Relaxed structures: Fm-3m YP(100) on Pnma Ir2Si(001)

4 cells of YP(100) on 3 of Ir2Si(001), with [011] along [010]; the film is strained by −0.8% and −1.5% in the plane and +0.4% along its normal. The learned potential PET-MAD placed the film on the substrate, for up to three pairs of terminations. DFT then relaxed up to 6 Å on each side of the interface, with the rest of the substrate held and the rest of the film rigid, and the same atoms of each slab alone.

The interface (48 Ir, 20 P, 24 Si and 20 Y atoms), relaxed in r2SCAN+rVV10:
112
Lattice="3.9764 0 0 0 15.7941 0 0 0 40.96" pbc="T T F"
Ir 0.998 1.65 6.805
Ir 0.998 6.914 6.805
Ir 0.998 12.179 6.805
Si 0.996 4.06 6.956
Si 0.996 9.325 6.956
Si 0.996 14.589 6.956
Ir 2.986 0.075 7.566
Ir 2.986 5.34 7.566
Ir 2.986 10.604 7.566
Ir 2.983 2.783 8.295
Ir 2.983 8.048 8.295
Ir 2.983 13.313 8.295
Si 0.993 1.564 9.142
Si 0.993 6.829 9.142
Si 0.993 12.094 9.142
Ir 0.995 4.396 9.375
Ir 0.995 9.66 9.375
Ir 0.995 14.925 9.375
Ir 2.983 0.846 10.415
Ir 2.983 6.11 10.415
Ir 2.983 11.375 10.415
Si 2.983 3.698 10.648
Si 2.983 8.963 10.648
Si 2.983 14.228 10.648
Ir 0.995 2.497 11.432
Ir 0.995 7.762 11.432
Ir 0.995 13.027 11.432
Ir 0.994 5.14 12.152
Ir 0.994 10.405 12.152
Ir 0.994 15.669 12.152
Si 2.982 1.083 12.913
Si 2.982 6.348 12.913
Si 2.982 11.613 12.913
Ir 2.982 3.479 13.122
Ir 2.982 8.743 13.122
Ir 2.982 14.008 13.122
Ir 0.994 1.786 14.25
Ir 0.994 7.051 14.25
Ir 0.994 12.315 14.25
Si 0.994 4.181 14.458
Si 0.994 9.446 14.458
Si 0.994 14.711 14.458
Ir 2.982 0.125 15.22
Ir 2.982 5.389 15.22
Ir 2.982 10.654 15.22
Ir 2.982 2.771 15.951
Ir 2.982 8.019 15.95
Ir 2.982 13.286 15.96
Si 0.994 1.543 16.741
Si 0.994 6.844 16.784
Si 0.994 12.084 16.755
Ir 0.994 4.433 16.928
Ir 0.994 9.666 16.931
Ir 0.994 14.922 16.922
Ir 2.982 0.829 18.011
Ir 2.982 6.153 18.041
Ir 2.982 11.363 18.032
Si 2.982 3.744 18.234
Si 2.982 8.948 18.229
Si 2.982 14.255 18.277
Ir 0.994 2.529 19.03
Ir 0.994 7.809 19.145
Ir 0.994 13.081 19.079
Ir 0.994 5.215 19.869
Ir 0.994 10.498 19.896
Ir 0.994 15.768 19.891
Si 2.982 1.157 20.439
Si 2.982 11.69 20.422
Ir 2.982 3.517 20.643
Si 2.982 6.399 20.625
Ir 2.982 8.86 20.673
Ir 2.982 13.992 20.765
P 2.982 2.245 22.688
P 2.982 10.152 22.657
Y 0.994 12.201 22.721
Y 0.994 0.199 22.818
Y 0.994 4.266 22.792
Y 0.994 8.156 22.834
P 2.982 6.226 22.97
P 2.982 14.118 23.06
Y 2.983 10.159 25.647
P 0.994 12.101 25.638
P 0.994 0.296 25.675
Y 2.983 2.252 25.661
P 0.994 4.219 25.656
Y 2.982 6.199 25.708
P 0.994 8.191 25.661
Y 2.983 14.089 25.714
Y 0.994 0.28 28.505
P 2.982 2.255 28.505
Y 0.994 4.229 28.505
P 2.982 6.203 28.505
Y 0.994 8.178 28.505
P 2.982 10.152 28.505
Y 0.994 12.126 28.505
P 2.982 14.1 28.505
P 0.991 0.283 31.329
P 0.991 4.231 31.329
P 0.991 8.18 31.329
P 0.991 12.128 31.329
Y 2.981 2.257 31.354
Y 2.981 6.205 31.354
Y 2.981 10.154 31.354
Y 2.981 14.102 31.354
Y 0.993 0.285 34.091
Y 0.993 4.233 34.091
Y 0.993 8.182 34.091
Y 0.993 12.13 34.091
P 2.982 2.259 34.211
P 2.982 6.207 34.211
P 2.982 10.156 34.211
P 2.982 14.104 34.211

The strained slab of Fm-3m YP(100) alone (20 P and 20 Y atoms), relaxed in r2SCAN+rVV10:
40
Lattice="3.9764 0 0 0 15.7941 0 0 0 25.6" pbc="T T F"
P 2.984 2.245 7.094
P 2.984 6.194 7.094
P 2.984 10.143 7.094
P 2.984 14.091 7.094
Y 0.995 0.272 7.213
Y 0.995 4.22 7.213
Y 0.995 8.169 7.213
Y 0.995 12.117 7.213
P 0.993 0.27 9.975
Y 2.983 2.243 9.95
P 0.993 4.218 9.975
Y 2.983 6.192 9.95
P 0.993 8.167 9.975
Y 2.983 10.14 9.95
P 0.993 12.115 9.975
Y 2.983 14.089 9.95
Y 0.998 0.268 12.8
P 2.986 2.242 12.8
Y 0.998 4.216 12.8
P 2.986 6.191 12.8
Y 0.998 8.165 12.8
P 2.986 10.139 12.8
Y 0.998 12.114 12.8
P 2.986 14.088 12.8
P 0.994 0.27 15.625
Y 2.985 2.244 15.649
P 0.994 4.219 15.625
Y 2.985 6.193 15.649
P 0.994 8.167 15.625
Y 2.985 10.141 15.649
P 0.994 12.116 15.625
Y 2.985 14.09 15.649
Y 0.997 0.272 18.387
Y 0.997 4.221 18.387
Y 0.997 8.169 18.387
Y 0.997 12.118 18.387
P 2.985 2.246 18.506
P 2.985 6.195 18.506
P 2.985 10.143 18.506
P 2.985 14.092 18.506
